Relaxed structures: Cmcm Y3Ge4(001) on P63/mmc LiO(0001)

3 cells of Y3Ge4(001) on 8 of LiO(0001), with [3-10] along [41-50]; the film is strained by +1.7% and +1.0% in the plane and −0.7% along its normal. The learned potential PET-MAD placed the film on the substrate, for up to three pairs of terminations. DFT then relaxed up to 6 Å on each side of the interface, with the rest of the substrate held and the rest of the film rigid, and the same atoms of each slab alone.

The interface (24 Ge, 80 Li, 80 O and 18 Y atoms), relaxed in r2SCAN+rVV10:
202
Lattice="-7.7511 2.6851 0 -1.5502 -8.0552 0 0 0 46.08" pbc="T T F"
Li -3.131 -5.391 6.672
Li -4.681 -2.706 6.672
Li -6.231 -0.021 6.672
Li -0.031 -0.021 6.672
O -1.592 -6.294 7.247
O -3.142 -3.609 7.247
O -4.692 -0.923 7.247
O -6.243 1.762 7.247
O -4.583 -6.23 7.403
O -6.133 -3.545 7.403
O -7.683 -0.86 7.403
O -1.482 -0.86 7.403
Li -7.657 -4.419 7.933
Li -1.456 -4.419 7.933
Li -3.006 -1.734 7.933
Li -4.556 0.952 7.933
Li -3.183 -7.21 8.154
Li -4.733 -4.525 8.154
Li -6.284 -1.84 8.154
Li -7.834 0.845 8.154
O -1.576 -6.279 8.774
O -3.126 -3.594 8.774
O -4.676 -0.909 8.774
O -6.227 1.776 8.774
O -4.634 -6.256 8.929
O -6.184 -3.571 8.929
O -7.734 -0.886 8.929
O -1.533 -0.886 8.929
Li -9.292 -5.366 9.947
Li -3.091 -5.366 9.947
Li -4.641 -2.681 9.947
Li -6.191 0.004 9.947
Li -6.214 -5.377 9.963
Li -7.764 -2.692 9.963
Li -1.563 -2.692 9.963
Li -3.114 -0.007 9.963
O -3.1 -7.16 11.067
O -7.751 -4.475 11.067
O -4.651 -4.475 11.067
O -1.55 -4.475 11.067
O -6.201 -1.79 11.067
O -3.1 -1.79 11.067
O -7.751 0.895 11.067
O -4.651 0.895 11.067
Li -4.651 -6.265 11.837
Li -1.55 -6.265 11.837
Li -6.201 -3.58 11.837
Li -3.1 -3.58 11.837
Li -7.751 -0.895 11.837
Li -4.651 -0.895 11.837
Li -1.55 -0.895 11.837
Li -6.201 1.79 11.837
O -3.1 -7.16 12.607
O -7.751 -4.475 12.607
O -4.651 -4.475 12.607
O -1.55 -4.475 12.607
O -6.201 -1.79 12.607
O -3.1 -1.79 12.607
O -7.751 0.895 12.607
O -4.651 0.895 12.607
Li -6.201 -5.37 13.727
Li -3.1 -5.37 13.727
Li -7.751 -2.685 13.727
Li -4.651 -2.685 13.727
Li -1.55 -2.685 13.727
Li -6.201 0 13.727
Li -3.1 0 13.727
Li 0 0 13.727
O -4.651 -6.265 14.848
O -1.55 -6.265 14.848
O -6.201 -3.58 14.848
O -3.1 -3.58 14.848
O -7.751 -0.895 14.848
O -4.651 -0.895 14.848
O -1.55 -0.895 14.848
O -6.201 1.79 14.848
Li -3.1 -7.16 15.618
Li -7.751 -4.475 15.618
Li -4.651 -4.475 15.618
Li -1.55 -4.475 15.618
Li -6.201 -1.79 15.618
Li -3.1 -1.79 15.618
Li -7.751 0.895 15.618
Li -4.651 0.895 15.618
O -4.651 -6.265 16.388
O -1.55 -6.265 16.388
O -6.201 -3.58 16.388
O -3.1 -3.58 16.388
O -7.751 -0.895 16.388
O -4.651 -0.895 16.388
O -1.55 -0.895 16.388
O -6.201 1.79 16.388
Li -6.201 -5.37 17.509
Li -3.1 -5.37 17.509
Li -7.751 -2.685 17.509
Li -4.651 -2.685 17.509
Li -1.55 -2.685 17.509
Li -6.201 0 17.509
Li -3.1 0 17.509
Li 0 0 17.509
O -3.1 -7.16 18.63
O -7.751 -4.475 18.63
O -4.651 -4.475 18.63
O -1.55 -4.475 18.63
O -6.201 -1.79 18.63
O -3.1 -1.79 18.63
O -7.751 0.895 18.63
O -4.651 0.895 18.63
Li -4.651 -6.265 19.399
Li -1.55 -6.265 19.399
Li -6.201 -3.58 19.399
Li -3.1 -3.58 19.399
Li -7.751 -0.895 19.399
Li -4.651 -0.895 19.399
Li -1.55 -0.895 19.399
Li -6.201 1.79 19.399
O -1.518 -4.484 20.147
O -7.74 -4.441 20.145
O -6.165 -1.769 20.148
O -3.134 -7.175 20.186
O -4.639 -4.478 20.169
O -3.099 -1.826 20.157
O -7.75 0.908 20.17
O -4.677 0.922 20.159
Li -3.554 -0.266 21.052
Li -8.875 -5.488 21.305
Li -6.308 -5.069 21.331
Li -2.992 -4.959 21.292
Li -7.517 -2.568 21.341
Li -1.323 -2.953 21.362
Li -4.698 -2.744 21.379
Li -6.294 0.013 21.41
Li -3.293 -7.301 22.264
O -1.675 -6.373 22.341
O -6.158 -3.525 22.523
O -4.482 -0.826 22.52
O -7.671 -0.901 22.552
O -6.145 1.872 22.636
O -2.971 -3.612 22.662
Li -3.001 -1.823 22.848
Li -4.611 0.955 22.828
Li -6.055 -1.721 22.949
Li -1.424 -4.555 23.016
Li -7.708 -4.379 23.035
Li -4.62 -4.304 23.274
Li -7.582 0.824 23.327
O -4.495 -6.293 23.425
O -1.486 -0.759 23.458
O -1.508 -6.28 23.831
Li -4.242 -0.696 24.407
Li -7.144 -5.918 24.515
Li -2.42 -3.272 24.552
Li -7.622 -2.663 24.647
O -2.326 -1.238 24.619
O -3.78 1.261 24.58
Y -3.155 -7.167 25.076
O -6.922 -4.24 25.481
O -0.887 -3.964 25.512
O -3.461 -4.713 25.736
O -7.196 1.856 25.713
O -5.513 -1.5 25.776
Y -5.199 -3.697 26.624
Y -7.237 -0.12 26.631
Ge -8.053 -4.901 26.825
Ge -1.992 -4.652 26.864
Ge -4.401 -0.881 27.239
Ge -6.059 -1.829 29.024
Ge -3.99 -5.357 29.055
Y -8.669 -3.344 29.108
Y -2.823 -2.463 29.139
Ge -0.324 -0.957 29.054
Y -4.984 1.289 29.135
Ge -4.643 -1.014 30.98
Ge -8.28 -5.503 31.056
Ge -2.595 -4.611 31.054
Y -5.568 -3.926 31.242
Y -7.626 -0.365 31.241
Y -1.964 0.528 31.216
Ge -8.162 -3.055 32.583
Ge -2.478 -2.16 32.583
Ge -4.545 1.421 32.583
Y -2.999 -4.829 33.957
Y -5.067 -1.249 33.957
Y -7.133 2.331 33.957
Ge -5.985 -4.18 34.125
Ge -8.053 -0.6 34.125
Ge -2.368 0.295 34.125
Y -5.633 -6.359 36.049
Y -7.7 -2.779 36.049
Y -2.016 -1.884 36.049
Ge -2.455 -6.909 36.161
Ge -4.522 -3.329 36.161
Ge -6.589 0.251 36.161
Ge -6.008 -4.185 38.058
Ge -8.075 -0.605 38.058
Ge -2.391 0.29 38.058
Y -2.957 -4.815 38.283
Y -5.024 -1.235 38.283
Y -7.091 2.345 38.283
Ge -5.544 -6.303 39.388
Ge -7.611 -2.723 39.388
Ge -1.927 -1.828 39.388

The strained slab of Cmcm Y3Ge4(001) alone (24 Ge and 18 Y atoms), relaxed in r2SCAN+rVV10:
42
Lattice="-7.7511 2.6851 0 -1.5502 -8.0552 0 0 0 25.6" pbc="T T F"
Ge -8.248 -5.569 6.608
Ge -2.564 -4.674 6.608
Y -5.471 -3.965 6.643
Ge -4.631 -1.094 6.608
Y -7.538 -0.385 6.643
Y -1.854 0.51 6.643
Ge -3.928 -5.461 8.611
Ge -5.995 -1.881 8.611
Ge -0.311 -0.986 8.611
Y -8.566 -3.366 8.672
Y -2.882 -2.471 8.672
Y -4.949 1.109 8.672
Ge -8.146 -5.511 10.665
Ge -2.462 -4.616 10.665
Ge -4.529 -1.036 10.665
Y -5.456 -3.958 10.828
Y -7.523 -0.378 10.828
Y -1.839 0.517 10.828
Ge -8.086 -3.095 12.18
Ge -2.402 -2.2 12.18
Ge -4.469 1.38 12.18
Y -2.924 -4.869 13.554
Y -4.991 -1.289 13.554
Y -7.058 2.291 13.554
Ge -5.91 -4.22 13.723
Ge -7.977 -0.64 13.723
Ge -2.292 0.255 13.723
Y -5.558 -6.4 15.647
Y -7.625 -2.819 15.647
Y -1.94 -1.924 15.647
Ge -2.379 -6.95 15.759
Ge -4.446 -3.37 15.759
Ge -6.513 0.21 15.759
Ge -5.932 -4.226 17.656
Ge -7.999 -0.646 17.656
Ge -2.315 0.249 17.656
Y -2.881 -4.856 17.88
Y -4.948 -1.276 17.88
Y -7.015 2.304 17.88
Ge -5.468 -6.343 18.986
Ge -7.535 -2.763 18.986
Ge -1.851 -1.868 18.986

The interface (24 Ge, 80 Li, 80 O and 18 Y atoms), relaxed in r2SCAN+rVV10:
202
Lattice="-7.7511 2.6851 0 -1.5502 -8.0552 0 0 0 46.08" pbc="T T F"
Li -3.131 -5.391 7.003
Li -4.681 -2.706 7.003
Li -6.231 -0.021 7.003
Li -0.031 -0.021 7.003
O -1.592 -6.294 7.578
O -3.142 -3.609 7.578
O -4.692 -0.923 7.578
O -6.243 1.762 7.578
O -4.583 -6.23 7.734
O -6.133 -3.545 7.734
O -7.683 -0.86 7.734
O -1.482 -0.86 7.734
Li -7.657 -4.419 8.264
Li -1.456 -4.419 8.264
Li -3.006 -1.734 8.264
Li -4.556 0.952 8.264
Li -3.183 -7.21 8.485
Li -4.733 -4.525 8.485
Li -6.284 -1.84 8.485
Li -7.834 0.845 8.485
O -1.576 -6.279 9.105
O -3.126 -3.594 9.105
O -4.676 -0.909 9.105
O -6.227 1.776 9.105
O -4.634 -6.256 9.259
O -6.184 -3.571 9.259
O -7.734 -0.886 9.259
O -1.533 -0.886 9.259
Li -9.292 -5.366 10.278
Li -6.214 -5.377 10.293
Li -3.091 -5.366 10.278
Li -7.764 -2.692 10.293
Li -4.641 -2.681 10.278
Li -1.563 -2.692 10.293
Li -6.191 0.004 10.278
Li -3.114 -0.007 10.293
O -3.1 -7.16 11.398
O -7.751 -4.475 11.398
O -4.651 -4.475 11.398
O -1.55 -4.475 11.398
O -6.201 -1.79 11.398
O -3.1 -1.79 11.398
O -7.751 0.895 11.398
O -4.651 0.895 11.398
Li -4.651 -6.265 12.168
Li -1.55 -6.265 12.168
Li -6.201 -3.58 12.168
Li -3.1 -3.58 12.168
Li -7.751 -0.895 12.168
Li -4.651 -0.895 12.168
Li -1.55 -0.895 12.168
Li -6.201 1.79 12.168
O -3.1 -7.16 12.937
O -7.751 -4.475 12.937
O -4.651 -4.475 12.937
O -1.55 -4.475 12.937
O -6.201 -1.79 12.937
O -3.1 -1.79 12.937
O -7.751 0.895 12.937
O -4.651 0.895 12.937
Li -6.201 -5.37 14.058
Li -3.1 -5.37 14.058
Li -7.751 -2.685 14.058
Li -4.651 -2.685 14.058
Li -1.55 -2.685 14.058
Li -6.201 0 14.058
Li -3.1 0 14.058
Li 0 0 14.058
O -4.651 -6.265 15.179
O -1.55 -6.265 15.179
O -6.201 -3.58 15.179
O -3.1 -3.58 15.179
O -7.751 -0.895 15.179
O -4.651 -0.895 15.179
O -1.55 -0.895 15.179
O -6.201 1.79 15.179
Li -3.1 -7.16 15.949
Li -7.751 -4.475 15.949
Li -4.651 -4.475 15.949
Li -1.55 -4.475 15.949
Li -6.201 -1.79 15.949
Li -3.1 -1.79 15.949
Li -7.751 0.895 15.949
Li -4.651 0.895 15.949
O -4.651 -6.265 16.719
O -1.55 -6.265 16.719
O -6.201 -3.58 16.719
O -3.1 -3.58 16.719
O -7.751 -0.895 16.719
O -4.651 -0.895 16.719
O -1.55 -0.895 16.719
O -6.201 1.79 16.719
Li -6.201 -5.37 17.84
Li -3.1 -5.37 17.84
Li -7.751 -2.685 17.84
Li -4.651 -2.685 17.84
Li -1.55 -2.685 17.84
Li -6.201 0 17.84
Li -3.1 0 17.84
Li 0 0 17.84
O -3.1 -7.16 18.96
O -7.751 -4.475 18.96
O -4.651 -4.475 18.96
O -1.55 -4.475 18.96
O -6.201 -1.79 18.96
O -3.1 -1.79 18.96
O -7.751 0.895 18.96
O -4.651 0.895 18.96
Li -4.651 -6.265 19.73
Li -1.55 -6.265 19.73
Li -6.201 -3.58 19.73
Li -3.1 -3.58 19.73
Li -7.751 -0.895 19.73
Li -4.651 -0.895 19.73
Li -1.55 -0.895 19.73
Li -6.201 1.79 19.73
O -3.094 -7.162 20.5
O -4.706 -4.492 20.494
O -7.793 -4.449 20.478
O -1.53 -4.449 20.485
O -6.215 -1.774 20.491
O -3.096 -1.799 20.484
O -7.742 0.894 20.487
O -4.642 0.896 20.488
Li -6.54 -5.486 21.387
Li -2.61 -5.558 21.628
Li -4.726 -2.325 21.636
Li -7.772 -2.57 21.727
Li -1.44 -2.537 21.651
Li -2.897 -0.201 21.674
Li -0.052 -0.115 21.707
Li -6.103 0.003 21.74
Li -4.68 -4.553 22.456
O -3.118 -3.616 22.637
O -6.143 -3.532 22.83
O -6.078 1.833 22.76
O -1.432 -6.159 22.931
O -4.557 -0.856 22.867
Li -7.708 -4.459 23.003
O -1.512 -0.968 22.955
O -7.663 -0.861 22.997
Li -4.566 0.925 23.033
Li -3.105 -1.852 23.137
Li -1.629 -4.385 23.448
O -4.489 -6.139 23.508
Li -7.557 1.053 23.483
Li -2.784 -7.227 23.693
Li -5.987 -1.79 23.767
O -3.147 -3.425 24.144
O -6.353 -3.879 24.312
O -7.885 -1.193 24.482
O -5.347 -6.613 24.655
Li -7.304 -5.931 24.66
Li -8.342 -3.135 24.722
Li -1.56 -1.92 24.743
Li -3.907 -0.444 24.679
Y -4.404 -4.824 25.383
O -7.535 1.484 25.491
O -2.429 -6.095 25.726
O -5.172 -1.115 25.93
O -2.538 -0.943 26.037
Y -7.091 -0.361 26.462
Y -0.813 0.124 26.901
Ge -1.786 -4.781 27.077
Ge -3.867 -1.412 27.128
Ge -6.747 -5.41 27.324
Ge -7.696 -3.38 28.35
Ge -4.982 -6.746 28.73
Ge -1.152 -2.373 28.943
Ge -7.087 -1.168 29.933
Y -6.223 1.884 29.934
Y -2.212 -5.227 29.979
Ge -5.128 -4.485 30.029
Y -4.095 -1.674 29.981
Ge -1.417 -0.09 30.099
Ge -1.606 -7.374 32.076
Y -4.775 -6.797 32.078
Ge -3.673 -3.794 32.076
Y -6.842 -3.217 32.078
Y -1.158 -2.322 32.078
Ge -5.74 -0.214 32.076
Ge -5.134 -4.608 34.065
Ge -7.201 -1.028 34.065
Ge -1.517 -0.133 34.065
Y -2.139 -5.277 34.234
Y -4.206 -1.697 34.234
Y -6.273 1.883 34.234
Ge -7.317 -3.49 35.629
Ge -1.633 -2.595 35.629
Ge -3.7 0.985 35.629
Y -4.745 -4.394 36.997
Y -6.812 -0.814 36.997
Y -1.128 0.081 36.997
Ge -7.432 -5.945 37.137
Ge -1.748 -5.05 37.137
Ge -3.815 -1.47 37.137
Y -7.837 -3.795 39.098
Y -2.153 -2.9 39.098
Y -4.22 0.68 39.098
Ge -3.048 -5.807 39.185
Ge -5.115 -2.227 39.185
Ge -7.182 1.353 39.185

The strained slab of Cmcm Y3Ge4(001) alone (24 Ge and 18 Y atoms), relaxed in r2SCAN+rVV10:
42
Lattice="-7.7511 2.6851 0 -1.5502 -8.0552 0 0 0 25.6" pbc="T T F"
Ge -2.024 -5.184 6.615
Ge -4.091 -1.601 6.616
Ge -6.156 1.977 6.616
Y -4.91 -4.462 7.118
Y -6.978 -0.883 7.119
Y -1.293 0.012 7.118
Ge -7.809 -3.75 7.743
Ge -2.125 -2.855 7.742
Ge -4.19 0.726 7.746
Y -2.163 -5.263 9.727
Y -4.23 -1.683 9.728
Y -6.297 1.897 9.728
Ge -5.126 -4.577 9.977
Ge -7.193 -0.997 9.977
Ge -1.509 -0.102 9.977
Ge -1.631 -7.351 11.878
Y -4.8 -6.774 11.88
Ge -3.698 -3.771 11.878
Y -6.867 -3.194 11.88
Y -1.183 -2.299 11.88
Ge -5.765 -0.191 11.878
Ge -5.159 -4.585 13.866
Ge -7.226 -1.005 13.866
Ge -1.542 -0.11 13.866
Y -2.164 -5.254 14.036
Y -4.231 -1.674 14.036
Y -6.298 1.907 14.036
Ge -7.342 -3.467 15.431
Ge -1.658 -2.572 15.431
Ge -3.725 1.008 15.431
Y -4.77 -4.371 16.798
Y -6.837 -0.791 16.798
Y -1.152 0.104 16.798
Ge -7.457 -5.922 16.939
Ge -1.773 -5.027 16.939
Ge -3.84 -1.447 16.939
Y -7.862 -3.772 18.899
Y -2.178 -2.877 18.899
Y -4.245 0.703 18.899
Ge -3.073 -5.784 18.987
Ge -5.14 -2.204 18.987
Ge -7.207 1.376 18.987
